Relaxed point defects in CuLuO2 (P63/mmc)

Each is one defect in a periodic cell, named by the atoms that it adds and removes. Nearby atoms may have rearranged, and its site needn't be the most stable one. Unless it was free, the lattice is the bulk crystal's, which may come from another functional.

O in place of one Cu atom (Cu17Lu18O37, charge -3), relaxed in r2SCAN:
72
Lattice="10.2813 0 0 5.1406 8.9039 0 0 0 11.3788" pbc="T T T"
Lu 5.142 2.993 0.091
Lu 10.283 5.95 0.162
Lu 10.28 0.046 0.67
O 3.41 1.965 1.025
O 6.871 1.965 1.024
O 10.283 2.157 1.008
O 12.058 4.95 1.016
O 5.142 5.016 1.005
O 8.505 4.951 1.015
O 7.039 7.822 0.982
O 13.522 7.821 0.982
O 10.282 7.991 1.011
Cu 3.488 1.949 2.84
Cu 6.793 1.951 2.839
Cu 5.149 5.038 2.831
Cu 8.42 5.096 2.836
Cu 12.138 5.109 2.836
Cu 7.081 7.728 2.827
Cu 13.47 7.729 2.828
Cu 10.294 7.987 2.839
O 5.137 8.73 2.818
O 3.406 1.977 4.654
O 6.873 1.976 4.654
O 10.28 2.162 4.674
O 5.14 5.025 4.658
O 8.506 4.958 4.657
O 12.053 4.958 4.656
O 7.045 7.839 4.675
O 13.514 7.84 4.676
O 10.281 8 4.667
Lu 10.281 0.047 4.945
Lu 10.28 5.959 5.514
Lu 5.141 3.006 5.583
Lu 8.614 2.96 5.716
Lu 11.948 2.959 5.715
Lu 3.414 0.027 5.782
Lu 6.866 0.027 5.785
Lu 6.851 5.979 5.789
Lu 13.711 5.978 5.787
O 1.694 0.993 6.707
O 8.588 0.994 6.708
O 5.141 1.083 6.724
O 3.468 3.953 6.719
O 6.812 3.953 6.72
O 10.282 4.076 6.722
O 8.649 6.91 6.728
O 11.913 6.909 6.728
O 5.14 7.032 6.679
Cu 1.617 0.935 8.537
Cu 8.667 0.934 8.538
Cu 5.14 1.114 8.528
Cu 3.497 3.924 8.527
Cu 6.78 3.923 8.528
Cu 10.283 4.131 8.531
Cu 8.707 6.875 8.528
Cu 11.856 6.87 8.527
Cu 5.139 7.115 8.514
O 5.141 1.068 10.332
O 3.465 3.933 10.335
O 6.818 3.933 10.335
O 10.282 4.064 10.339
O 8.655 6.901 10.327
O 11.911 6.9 10.325
O 5.141 7.015 10.349
O 1.67 0.969 10.373
O 8.616 0.968 10.373
Lu 3.416 0.015 11.278
Lu 6.867 0.014 11.275
Lu 6.85 5.966 11.253
Lu 13.714 5.966 11.254
Lu 8.616 2.949 11.352
Lu 11.95 2.951 11.351

O in place of one Cu atom (Cu17Lu18O37, charge -2, atomic moments summing to 0.9 μB), loosely relaxed in r2SCAN:
72
Lattice="10.2813 0 0 5.1406 8.9039 0 0 0 11.3788" pbc="T T T"
Lu 5.142 3.002 0.096
Lu 10.282 5.956 0.145
Lu 10.281 0.04 0.549
O 3.408 1.967 1.022
O 6.874 1.967 1.022
O 10.281 2.123 1.012
O 5.141 5.029 1.009
O 8.506 4.959 1.022
O 12.056 4.959 1.023
O 7.034 7.844 0.994
O 13.527 7.843 0.993
O 10.281 7.997 1.016
Cu 3.496 1.954 2.837
Cu 6.785 1.957 2.837
Cu 5.148 5.028 2.837
Cu 8.444 5.056 2.836
Cu 12.114 5.064 2.836
Cu 6.986 7.796 2.835
Cu 13.57 7.796 2.835
Cu 10.288 8.013 2.839
O 5.136 8.539 2.835
O 12.055 4.968 4.65
O 3.41 1.972 4.652
O 6.87 1.972 4.653
O 10.28 2.127 4.653
O 5.141 5.034 4.665
O 8.506 4.967 4.65
O 7.037 7.848 4.676
O 13.523 7.848 4.677
O 10.281 8.002 4.661
Lu 10.281 0.041 5.116
Lu 10.281 5.962 5.532
Lu 5.141 3.009 5.584
Lu 8.617 2.956 5.689
Lu 11.946 2.956 5.689
Lu 3.42 0.032 5.79
Lu 6.861 0.032 5.792
Lu 6.854 5.973 5.803
Lu 13.709 5.972 5.802
O 1.651 0.969 6.683
O 8.632 0.969 6.684
O 5.141 1.084 6.727
O 3.458 3.947 6.718
O 6.824 3.947 6.718
O 10.282 4.063 6.711
O 8.648 6.915 6.728
O 11.917 6.914 6.728
O 5.141 7.058 6.684
Cu 1.582 0.919 8.522
Cu 8.701 0.92 8.522
Cu 5.141 1.117 8.53
Cu 3.481 3.925 8.528
Cu 6.796 3.924 8.528
Cu 10.284 4.108 8.526
Cu 8.693 6.888 8.529
Cu 11.868 6.881 8.529
Cu 5.14 7.154 8.523
O 5.141 1.079 10.332
O 3.461 3.94 10.338
O 6.822 3.941 10.338
O 10.282 4.06 10.34
O 8.647 6.908 10.329
O 11.917 6.908 10.329
O 1.653 0.962 10.361
O 8.63 0.962 10.361
O 5.141 7.052 10.362
Lu 3.42 0.026 11.264
Lu 6.862 0.026 11.264
Lu 6.853 5.967 11.252
Lu 13.71 5.966 11.251
Lu 8.618 2.95 11.357
Lu 11.946 2.949 11.356

Lu in place of one O atom (Cu18Lu19O35, charge +1), loosely relaxed in r2SCAN:
72
Lattice="10.2813 0 0 5.1406 8.9039 0 0 0 11.3788" pbc="T T T"
Lu 1.742 2.905 0.016
Lu 6.882 5.846 0.005
Lu 8.578 8.843 0.028
Lu 8.524 2.877 0.067
Lu 3.456 5.876 0.229
O 13.767 7.959 0.924
O 3.47 1.934 1.011
O 6.784 1.9 1.015
O 5.251 4.805 0.971
O 6.819 7.842 0.961
O 10.296 7.82 1.026
O 11.656 4.721 1.293
O 8.678 4.828 1.255
Cu 10.219 1.542 2.306
Cu 3.44 2.039 2.83
Cu 6.854 2.033 2.833
Cu 5.037 5.175 2.816
Cu 12.868 5.313 2.821
Cu 13.886 7.496 2.784
Cu 6.758 7.776 2.78
Cu 10.323 7.871 2.846
Cu 7.51 5.105 2.86
Lu 10.234 4.168 2.981
O 10.269 2.282 4.371
O 8.697 4.949 4.49
O 11.701 4.891 4.483
O 6.875 7.961 4.59
O 13.715 8.086 4.603
O 6.846 2.036 4.658
O 3.432 2.063 4.653
O 5.267 4.94 4.675
O 10.307 7.911 4.667
Lu 13.731 6.004 5.4
Lu 3.444 0.06 5.622
Lu 10.287 0.056 5.58
Lu 6.883 0.041 5.676
Lu 5.145 3.032 5.737
Lu 8.555 3.003 5.701
Lu 12.005 3.025 5.729
Lu 6.866 5.998 5.682
Lu 10.302 6.005 5.86
O 5.127 7 6.62
O 1.689 1.038 6.667
O 5.141 1.018 6.7
O 8.637 1.054 6.681
O 6.91 4.035 6.722
O 3.391 4.101 6.674
O 12.089 6.927 6.696
O 8.553 7 6.72
O 10.266 3.971 6.763
Cu 5.125 0.947 8.507
Cu 1.667 1.039 8.501
Cu 8.656 1.078 8.505
Cu 6.992 3.956 8.532
Cu 3.323 4.092 8.522
Cu 12.118 6.794 8.536
Cu 5.086 6.853 8.46
Cu 8.556 6.905 8.536
Cu 10.241 3.836 8.581
O 5.133 0.888 10.315
O 1.721 0.975 10.336
O 8.587 0.997 10.326
O 6.949 3.879 10.347
O 5.137 6.749 10.303
O 10.251 3.807 10.41
O 3.34 3.959 10.374
O 8.576 6.848 10.353
O 12.044 6.776 10.38
Lu 5.142 8.753 11.16
Lu 5.137 2.907 11.265
Lu 10.288 5.86 11.301
Lu 12.011 8.824 11.361

Lu in place of one O atom (Cu18Lu19O35, charge +3), loosely relaxed in r2SCAN:
72
Lattice="10.2813 0 0 5.1406 8.9039 0 0 0 11.3788" pbc="T T T"
Lu 1.753 2.865 0.022
Lu 8.532 2.866 0.017
O 3.466 1.878 1.019
O 6.82 1.882 1.021
O 5.142 4.84 1.011
O 6.836 7.802 0.979
O 10.28 7.799 1.022
O 13.728 7.799 0.985
O 11.85 4.812 1.249
O 8.722 4.807 1.256
Cu 10.293 1.573 2.347
Cu 6.861 1.949 2.835
Cu 3.416 1.95 2.833
Cu 5.142 5.005 2.815
Cu 12.808 5.44 2.833
Cu 7.774 5.482 2.828
Cu 6.82 7.841 2.784
Cu 13.742 7.827 2.79
Cu 10.278 7.86 2.842
Lu 10.281 4.191 2.98
O 10.28 2.342 4.343
O 8.736 4.966 4.476
O 11.827 4.965 4.478
O 3.407 2.048 4.648
O 6.869 2.048 4.649
O 5.139 4.999 4.623
O 6.855 7.968 4.587
O 13.7 7.966 4.593
O 10.279 7.918 4.663
Lu 10.278 0.056 5.585
Lu 3.428 0.062 5.655
Lu 6.85 0.062 5.655
Lu 5.14 3.016 5.686
Lu 8.557 3.021 5.735
Lu 12.002 3.018 5.737
Lu 6.852 5.996 5.663
Lu 13.71 5.997 5.667
Lu 10.278 6.023 5.863
O 5.142 7.014 6.641
O 1.654 1.038 6.667
O 5.139 1.036 6.69
O 8.626 1.04 6.667
O 3.408 4.046 6.695
O 6.871 4.047 6.694
O 8.519 6.982 6.712
O 12.041 6.981 6.712
O 10.281 3.991 6.756
Cu 1.614 1.016 8.507
Cu 5.142 0.957 8.504
Cu 8.665 1.015 8.508
Cu 3.349 3.966 8.522
Cu 6.933 3.966 8.521
Cu 5.144 6.9 8.472
Cu 8.515 6.864 8.53
Cu 12.047 6.867 8.529
Cu 10.283 3.843 8.582
O 1.682 0.939 10.348
O 5.146 0.878 10.318
O 8.602 0.938 10.349
O 5.142 6.762 10.3
O 8.558 6.801 10.347
O 12.011 6.807 10.347
O 10.285 3.796 10.42
O 3.37 3.862 10.354
O 6.914 3.861 10.353
Lu 5.142 8.739 11.248
Lu 5.143 2.858 11.319
Lu 10.286 5.851 11.291
Lu 3.428 5.83 11.354
Lu 6.859 5.829 11.361
Lu 8.576 8.813 11.361
Lu 11.992 8.813 11.371

Lu in place of one O atom (Cu18Lu19O35, charge +5), loosely relaxed in r2SCAN:
72
Lattice="10.2813 0 0 5.1406 8.9039 0 0 0 11.3788" pbc="T T T"
Lu 8.565 8.886 0.022
Lu 11.993 8.887 0.035
Lu 6.868 5.912 0.109
Lu 13.688 5.915 0.128
O 3.394 2.017 0.975
O 6.879 2.023 0.976
O 10.275 7.844 1.042
O 6.764 7.939 1.015
O 13.798 7.949 1.022
O 5.141 4.868 1.055
O 8.723 4.769 1.208
O 11.839 4.763 1.216
Cu 3.424 2.094 2.792
Cu 6.84 2.123 2.794
Cu 2.728 4.568 2.834
Cu 7.575 4.65 2.83
Cu 5.149 4.854 2.842
Cu 6.676 7.985 2.828
Cu 13.925 8.033 2.835
Cu 10.271 7.866 2.856
Lu 10.284 4.487 2.966
Cu 10.374 1.002 3.146
O 10.28 2.608 4.057
O 11.876 5.009 4.446
O 8.691 5.015 4.456
O 3.44 2.01 4.601
O 6.833 2.012 4.603
O 5.143 4.934 4.62
O 6.772 7.968 4.639
O 13.791 7.977 4.645
O 10.279 7.871 4.668
Lu 3.425 0.036 5.641
Lu 6.856 0.037 5.64
Lu 8.562 2.991 5.616
Lu 11.997 2.99 5.629
Lu 6.884 5.938 5.606
Lu 13.677 5.942 5.585
Lu 5.14 2.969 5.746
Lu 10.278 6.018 5.944
Lu 5.138 8.748 5.97
O 3.36 4.005 6.636
O 6.92 3.998 6.638
O 5.14 0.98 6.703
O 1.673 1.064 6.665
O 8.608 1.066 6.665
O 10.28 3.928 6.678
O 5.137 6.775 6.724
O 8.494 6.968 6.729
O 12.072 6.964 6.726
Cu 5.139 0.949 8.524
Cu 1.639 1.089 8.5
Cu 8.638 1.087 8.5
Cu 10.278 3.832 8.505
Cu 3.389 4.072 8.458
Cu 6.895 4.058 8.458
Cu 5.127 6.674 8.536
Cu 8.473 6.902 8.556
Cu 12.098 6.9 8.556
O 5.14 0.933 10.35
O 1.672 1.002 10.342
O 8.6 1 10.341
O 3.45 4.042 10.291
O 6.829 4.033 10.288
O 10.281 3.879 10.351
O 5.135 6.727 10.358
O 8.513 6.878 10.387
O 12.053 6.88 10.392
Lu 1.839 3.011 11.135
Lu 8.441 3.008 11.142
Lu 5.135 8.707 11.073
Lu 10.28 5.94 11.237
Lu 5.139 2.933 11.283

Lu in place of one O atom (Cu18Lu19O35, charge +2, atomic moments summing to 0.7 μB), loosely relaxed in r2SCAN:
72
Lattice="10.2813 0 0 5.1406 8.9039 0 0 0 11.3788" pbc="T T T"
Lu 1.743 2.884 0.021
Lu 8.532 2.872 0.045
Lu 8.579 8.827 0.012
Lu 3.435 5.847 0.138
O 3.468 1.91 1.014
O 6.8 1.894 1.014
O 5.204 4.816 0.999
O 6.823 7.825 0.965
O 10.291 7.809 1.025
O 13.751 7.894 0.951
O 8.7 4.82 1.246
O 11.744 4.766 1.284
Cu 10.26 1.554 2.314
Cu 3.424 1.999 2.832
Cu 6.855 2.005 2.832
Cu 5.121 5.033 2.821
Cu 7.617 5.199 2.847
Cu 12.882 5.387 2.828
Cu 6.797 7.807 2.781
Cu 13.781 7.779 2.782
Cu 10.306 7.874 2.845
Lu 10.27 4.186 2.983
O 10.279 2.312 4.353
O 11.759 4.926 4.48
O 8.716 4.956 4.492
O 6.861 7.962 4.59
O 13.709 8.037 4.598
O 6.854 2.041 4.655
O 3.419 2.06 4.652
O 5.213 4.963 4.651
O 10.296 7.915 4.666
Lu 13.71 5.996 5.501
Lu 3.434 0.059 5.627
Lu 10.287 0.054 5.594
Lu 6.863 0.054 5.673
Lu 5.143 3.02 5.719
Lu 8.561 3.006 5.709
Lu 11.996 3.017 5.733
Lu 6.857 6.001 5.676
Lu 10.288 6.013 5.861
O 5.12 6.998 6.628
O 1.676 1.035 6.668
O 5.135 1.023 6.693
O 8.63 1.045 6.675
O 6.894 4.04 6.707
O 3.397 4.082 6.68
O 12.072 6.949 6.701
O 8.535 6.994 6.716
O 10.27 3.981 6.761
Cu 5.131 0.947 8.504
Cu 1.653 1.024 8.505
Cu 8.657 1.04 8.507
Cu 3.34 4.04 8.521
Cu 6.957 3.964 8.527
Cu 12.091 6.833 8.533
Cu 5.097 6.861 8.467
Cu 8.536 6.894 8.534
Cu 10.264 3.843 8.582
O 5.136 0.883 10.314
O 1.708 0.958 10.341
O 8.592 0.967 10.337
O 5.125 6.746 10.307
O 10.269 3.803 10.414
O 3.351 3.921 10.366
O 6.933 3.872 10.35
O 8.565 6.827 10.351
O 12.039 6.788 10.366
Lu 5.147 8.748 11.189
Lu 5.138 2.881 11.281
Lu 10.288 5.857 11.294
Lu 6.869 5.839 11.376
Lu 11.995 8.822 11.36

Lu in place of one O atom (Cu18Lu19O35, charge +4, atomic moments summing to 0.6 μB), loosely relaxed in r2SCAN:
72
Lattice="10.2813 0 0 5.1406 8.9039 0 0 0 11.3788" pbc="T T T"
Lu 8.576 8.847 -0.001
Lu 11.992 8.847 0.007
Lu 3.412 5.876 0.055
Lu 6.874 5.874 0.054
O 3.449 1.947 1
O 6.836 1.952 1
O 5.143 4.844 1.021
O 10.281 7.824 1.031
O 6.82 7.864 0.993
O 13.747 7.866 1.001
O 8.722 4.772 1.246
O 11.843 4.775 1.251
Cu 10.312 1.338 2.683
Cu 3.406 2.085 2.814
Cu 6.866 2.101 2.815
Cu 2.718 4.599 2.847
Cu 7.573 4.648 2.847
Cu 5.145 4.862 2.814
Cu 10.276 7.886 2.845
Cu 6.668 8.065 2.794
Cu 13.913 8.082 2.799
Lu 10.281 4.318 2.984
O 10.279 2.48 4.239
O 8.702 4.984 4.463
O 11.859 4.984 4.457
O 3.425 2.056 4.63
O 6.848 2.059 4.631
O 5.138 4.972 4.599
O 6.809 8 4.608
O 13.751 8.005 4.611
O 10.278 7.914 4.659
Lu 3.422 0.061 5.635
Lu 6.855 0.063 5.633
Lu 6.874 5.99 5.594
Lu 13.684 5.991 5.588
Lu 5.139 3.015 5.742
Lu 8.56 3.016 5.701
Lu 11.998 3.017 5.705
Lu 5.139 8.847 5.799
Lu 10.278 6.037 5.885
O 5.139 1.021 6.688
O 1.674 1.066 6.677
O 8.605 1.065 6.677
O 10.28 3.984 6.729
O 3.384 4.063 6.666
O 6.894 4.06 6.666
O 5.139 6.895 6.679
O 8.505 6.983 6.709
O 12.056 6.982 6.706
Cu 5.142 0.953 8.503
Cu 1.63 1.059 8.513
Cu 8.649 1.053 8.512
Cu 3.352 4.044 8.494
Cu 6.927 4.044 8.492
Cu 5.139 6.787 8.507
Cu 8.497 6.873 8.535
Cu 12.069 6.877 8.534
Cu 10.284 3.861 8.556
O 5.145 0.899 10.321
O 8.605 0.965 10.35
O 3.391 3.948 10.326
O 6.89 3.946 10.322
O 5.142 6.754 10.34
O 1.678 0.968 10.35
O 10.285 3.839 10.396
O 8.546 6.831 10.364
O 12.026 6.835 10.364
Lu 5.142 8.727 11.195
Lu 1.793 2.93 11.285
Lu 5.142 2.891 11.266
Lu 8.49 2.929 11.279
Lu 10.286 5.892 11.283

Lu in place of one Cu atom (Cu17Lu19O36, charge +1, atomic moments summing to 0.7 μB), loosely relaxed in r2SCAN:
72
Lattice="10.2813 0 0 5.1406 8.9039 0 0 0 11.3788" pbc="T T T"
Lu 10.285 5.931 0.011
Lu 11.989 8.888 0.011
Lu 5.141 2.946 0.083
Lu 5.143 8.883 0.053
O 3.384 1.97 1.022
O 6.903 1.977 1.017
O 10.273 2.014 1.006
O 8.579 4.875 1.034
O 11.995 4.893 1.027
O 5.14 4.958 1.038
O 6.87 7.887 1.039
O 10.279 7.899 1.036
O 13.699 7.884 1.038
Cu 3.258 2.057 2.846
Cu 7.063 2.075 2.846
Lu 10.199 2.957 2.846
Cu 12.164 4.935 2.846
Cu 5.153 4.988 2.846
Cu 8.354 5.003 2.846
Cu 6.9 7.814 2.846
Cu 13.673 7.832 2.846
Cu 10.277 7.884 2.846
O 3.385 1.972 4.671
O 6.903 1.979 4.675
O 10.272 2.016 4.688
O 8.578 4.875 4.658
O 11.995 4.893 4.665
O 5.141 4.958 4.653
O 6.869 7.887 4.652
O 10.279 7.9 4.655
O 13.698 7.885 4.653
Lu 5.142 2.947 5.613
Lu 5.143 8.884 5.64
Lu 3.434 5.93 5.715
Lu 6.851 5.928 5.705
Lu 10.284 5.932 5.68
Lu 8.576 8.891 5.691
Lu 11.989 8.891 5.68
Lu 1.747 2.944 5.837
Lu 8.533 2.942 5.872
O 1.702 0.933 6.725
O 8.581 0.923 6.727
O 5.145 0.995 6.711
O 3.478 3.952 6.727
O 6.799 3.959 6.73
O 10.287 3.979 6.737
O 5.148 6.932 6.716
O 8.576 6.905 6.716
O 11.989 6.911 6.716
Cu 1.689 0.902 8.535
Cu 8.591 0.89 8.536
Cu 5.145 0.994 8.536
Cu 3.507 3.956 8.536
Cu 6.766 3.964 8.536
Cu 10.29 3.997 8.535
Cu 5.149 6.943 8.535
Cu 8.578 6.911 8.535
Cu 11.985 6.918 8.534
O 1.701 0.932 10.347
O 8.582 0.922 10.345
O 3.478 3.95 10.345
O 6.799 3.957 10.343
O 10.287 3.977 10.333
O 5.146 0.996 10.36
O 5.148 6.932 10.354
O 8.576 6.903 10.353
O 11.988 6.91 10.352
Lu 1.746 2.943 11.237
Lu 8.534 2.941 11.201
Lu 3.434 5.929 11.354
Lu 6.852 5.927 11.367
Lu 8.577 8.89 11.378

Cu in place of one O atom (Cu19Lu18O35, charge +3), loosely relaxed in r2SCAN:
72
Lattice="10.2813 0 0 5.1406 8.9039 0 0 0 11.3788" pbc="T T T"
Lu 3.425 0.014 0.006
Lu 5.13 2.974 0.034
Lu 6.856 5.964 0.041
O 3.37 2.031 0.998
O 6.882 2.015 1
O 8.564 4.922 1.001
O 12.024 4.932 0.968
O 5.111 4.975 0.996
O 10.288 7.924 1.021
O 13.737 7.906 0.966
O 6.792 7.96 1.002
Cu 3.376 2.036 2.815
Cu 6.922 1.984 2.809
Cu 8.614 4.914 2.808
Cu 12.067 4.945 2.776
Cu 5.112 4.986 2.798
Cu 10.305 7.931 2.839
Cu 13.727 7.854 2.772
Cu 6.81 7.97 2.82
Cu 10.39 3.3 3.124
Cu 9.168 1.183 3.212
O 10.291 2.002 4.543
O 3.435 1.983 4.626
O 6.935 1.986 4.622
O 8.626 4.921 4.621
O 12.004 4.936 4.587
O 5.173 4.959 4.594
O 6.876 7.957 4.631
O 13.753 7.98 4.582
O 10.321 7.927 4.653
Lu 5.168 2.977 5.62
Lu 3.463 5.952 5.615
Lu 6.889 5.958 5.618
Lu 3.461 0.012 5.683
Lu 6.877 0.014 5.714
Lu 1.773 2.974 5.719
Lu 10.313 5.959 5.705
Lu 5.2 8.897 5.748
Lu 8.575 3 5.807
O 3.472 3.992 6.646
O 1.739 1.016 6.732
O 5.176 1.026 6.703
O 8.619 0.995 6.735
O 6.85 3.994 6.681
O 10.335 3.962 6.732
O 5.166 6.918 6.655
O 8.586 6.924 6.702
O 12.058 6.923 6.681
Cu 5.151 1.029 8.525
Cu 1.651 1.053 8.549
Cu 3.492 3.988 8.452
Cu 6.805 4.009 8.488
Cu 5.166 6.887 8.46
Cu 8.561 6.928 8.523
Cu 12.025 6.927 8.498
Cu 8.667 1.042 8.554
Cu 10.308 3.882 8.552
O 3.494 3.981 10.266
O 6.787 4.013 10.307
O 5.165 6.876 10.272
O 11.987 6.942 10.316
O 1.651 1.035 10.383
O 5.13 1.019 10.35
O 8.627 1.044 10.39
O 10.276 3.899 10.389
O 8.548 6.941 10.35
Lu 1.847 3.052 11.168
Lu 8.43 3.059 11.188
Lu 5.139 8.764 11.177
Lu 6.841 0.009 11.341
Lu 13.707 5.948 11.308
Lu 10.278 5.964 11.339

Cu in place of one O atom (Cu19Lu18O35, charge -2, atomic moments summing to 0.8 μB), loosely relaxed in r2SCAN:
72
Lattice="10.2813 0 0 5.1406 8.9039 0 0 0 11.3788" pbc="T T T"
Lu 5.138 2.987 0.09
Lu 10.283 5.95 0.203
Lu 5.142 8.843 0.245
O 3.416 1.977 1.02
O 6.868 1.985 1.012
O 5.141 5.022 0.969
O 8.418 4.99 0.98
O 12.141 4.993 0.993
O 6.977 7.827 0.972
O 13.588 7.832 0.983
O 10.278 8.017 1.023
Cu 10.232 3.397 2.138
Cu 10.338 1.268 2.757
Cu 3.29 1.919 2.834
Cu 6.98 1.94 2.825
Cu 5.146 5.067 2.79
Cu 8.965 5.288 2.832
Cu 11.558 5.258 2.837
Cu 10.272 7.6 2.849
Cu 6.431 8.11 2.829
Cu 14.213 8.151 2.829
O 3.375 1.926 4.649
O 6.904 1.928 4.64
O 5.141 4.969 4.606
O 10.29 2.043 4.673
O 8.495 4.899 4.654
O 12.064 4.893 4.657
O 6.969 7.849 4.678
O 13.597 7.848 4.666
O 10.279 7.977 4.677
Lu 5.143 8.881 5.447
Lu 5.142 2.947 5.546
Lu 10.281 5.914 5.508
Lu 8.593 2.945 5.699
Lu 11.975 2.946 5.718
Lu 6.863 5.927 5.698
Lu 13.702 5.928 5.692
Lu 12.01 8.879 5.743
Lu 8.557 8.879 5.755
O 5.146 1.042 6.714
O 8.612 0.957 6.747
O 3.486 3.912 6.691
O 6.805 3.907 6.684
O 10.279 3.999 6.733
O 5.141 6.95 6.685
O 8.621 6.87 6.713
O 11.946 6.872 6.709
O 1.672 0.953 6.758
Cu 5.147 1.086 8.526
Cu 3.499 3.886 8.499
Cu 6.777 3.881 8.49
Cu 8.686 6.882 8.517
Cu 11.878 6.883 8.515
Cu 5.14 7.047 8.495
Cu 1.559 0.998 8.587
Cu 8.718 0.999 8.577
Cu 10.283 3.989 8.555
O 5.144 1.057 10.337
O 3.46 3.921 10.314
O 6.806 3.924 10.303
O 8.658 6.926 10.321
O 11.908 6.929 10.321
O 5.135 7.029 10.314
O 1.593 1.035 10.434
O 8.687 1.027 10.425
O 10.286 3.98 10.386
Lu 6.861 5.976 11.247
Lu 3.42 0.006 11.327
Lu 6.865 0.003 11.336
Lu 8.515 3.033 11.319
Lu 13.695 5.976 11.257
Lu 1.759 3.033 11.358

Cu in place of one O atom (Cu19Lu18O35, charge -4, atomic moments summing to 0.7 μB), relaxed in r2SCAN:
72
Lattice="10.2813 0 0 5.1406 8.9039 0 0 0 11.3788" pbc="T T T"
Lu 6.834 0.033 0.004
Lu 5.116 2.987 0.119
Lu 12.031 3.048 0.09
Lu 10.26 5.957 0.28
Lu 15.403 8.878 0.306
O 8.349 4.979 0.918
O 6.817 2.001 1.006
O 5.127 5.049 0.958
O 12.168 5.008 0.988
O 6.954 7.807 0.969
O 13.575 7.832 0.999
O 10.259 8.071 1.022
O 3.436 1.988 1.05
Cu 9.955 3.37 2.164
Cu 7.997 1.872 2.7
Cu 10.475 1.329 2.798
Cu 2.702 1.761 2.825
Cu 5.164 5.127 2.777
Cu 8.942 5.355 2.839
Cu 10.262 7.371 2.843
Cu 14.241 8.314 2.841
Cu 11.384 5.181 2.851
Cu 6.535 8.182 2.851
O 6.937 1.914 4.493
O 3.35 1.913 4.634
O 5.162 4.994 4.592
O 12.114 4.843 4.692
O 8.431 4.896 4.69
O 6.97 7.812 4.72
O 13.641 7.815 4.663
O 10.279 8.018 4.672
O 10.377 2.024 4.787
Lu 5.172 2.914 5.402
Lu 10.288 5.906 5.421
Lu 5.163 8.872 5.471
Lu 8.59 2.926 5.6
Lu 12.021 8.894 5.641
Lu 3.421 5.912 5.704
Lu 8.583 8.882 5.741
Lu 1.732 2.952 5.807
Lu 6.874 5.903 5.773
O 8.598 0.952 6.732
O 5.185 1.067 6.675
O 6.787 3.835 6.652
O 3.583 3.893 6.699
O 10.26 4.011 6.745
O 5.135 6.941 6.72
O 8.651 6.867 6.72
O 11.947 6.889 6.688
O 1.709 0.918 6.818
Cu 5.161 1.123 8.493
Cu 6.708 3.827 8.454
Cu 3.557 3.872 8.508
Cu 8.717 6.89 8.523
Cu 11.86 6.905 8.5
Cu 5.116 7.084 8.518
Cu 1.557 0.99 8.637
Cu 8.701 0.992 8.565
Cu 10.265 3.99 8.572
O 5.115 1.069 10.306
O 3.428 3.92 10.318
O 6.736 3.941 10.259
O 8.648 6.957 10.323
O 11.881 6.953 10.313
O 5.107 7.089 10.327
O 8.676 1.017 10.415
O 10.283 3.961 10.411
O 1.561 1.06 10.48
Lu 6.837 5.993 11.199
Lu 13.667 5.994 11.234
Lu 8.444 3.037 11.278
Lu 3.409 0.033 11.366

Cu in place of one Lu atom (Cu19Lu17O36, charge -2), loosely relaxed in r2SCAN:
72
Lattice="10.2813 0 0 5.1406 8.9039 0 0 0 11.3788" pbc="T T T"
Lu 10.282 5.937 0.041
O 8.558 4.953 1.028
O 12.004 4.952 1.028
O 10.279 7.936 1.012
O 3.439 1.982 1.057
O 6.84 1.983 1.059
O 10.281 2.089 1.058
O 5.14 4.946 1.067
O 6.974 7.906 1.072
O 13.592 7.908 1.072
Cu 5.143 8.348 1.17
Cu 10.282 1.994 2.834
Cu 8.544 4.962 2.834
Cu 12.019 4.963 2.834
Cu 10.279 7.933 2.823
Cu 3.456 1.964 2.859
Cu 6.827 1.967 2.861
Cu 5.143 4.922 2.873
Cu 7.015 7.874 2.877
Cu 13.551 7.874 2.877
O 10.28 1.983 4.65
O 10.281 7.916 4.649
O 3.441 1.963 4.676
O 6.841 1.963 4.678
O 5.14 4.93 4.692
O 8.548 4.929 4.655
O 12.014 4.93 4.655
O 6.897 7.867 4.681
O 13.666 7.867 4.681
Lu 10.281 5.922 5.634
Lu 5.142 8.881 5.593
Lu 1.714 2.951 5.682
Lu 5.141 2.956 5.708
Lu 8.569 2.951 5.686
Lu 3.425 5.915 5.731
Lu 6.858 5.915 5.729
Lu 8.573 8.888 5.708
Lu 11.991 8.887 5.708
O 1.681 0.96 6.644
O 8.604 0.958 6.644
O 5.142 0.976 6.718
O 3.42 3.931 6.726
O 6.865 3.932 6.727
O 10.284 3.958 6.691
O 5.142 6.947 6.669
O 8.598 6.898 6.71
O 11.967 6.898 6.711
Cu 1.848 1.073 8.444
Cu 8.433 1.069 8.444
Cu 5.141 1.008 8.536
Cu 10.281 3.984 8.516
Cu 5.14 6.778 8.474
Cu 8.6 6.898 8.528
Cu 11.964 6.9 8.528
Cu 3.429 3.94 8.551
Cu 6.851 3.941 8.552
O 1.979 1.156 10.206
O 8.296 1.158 10.205
O 5.141 6.657 10.243
O 5.141 1.019 10.345
O 10.281 3.987 10.327
O 8.584 6.921 10.335
O 11.98 6.922 10.335
O 3.431 3.97 10.364
O 6.851 3.97 10.365
Lu 3.394 0.032 11.317
Lu 6.887 0.032 11.319
Lu 3.449 5.965 11.345
Lu 6.832 5.964 11.345
Lu 1.681 2.911 11.369
Lu 8.599 2.91 11.37
Lu 5.141 2.981 11.376
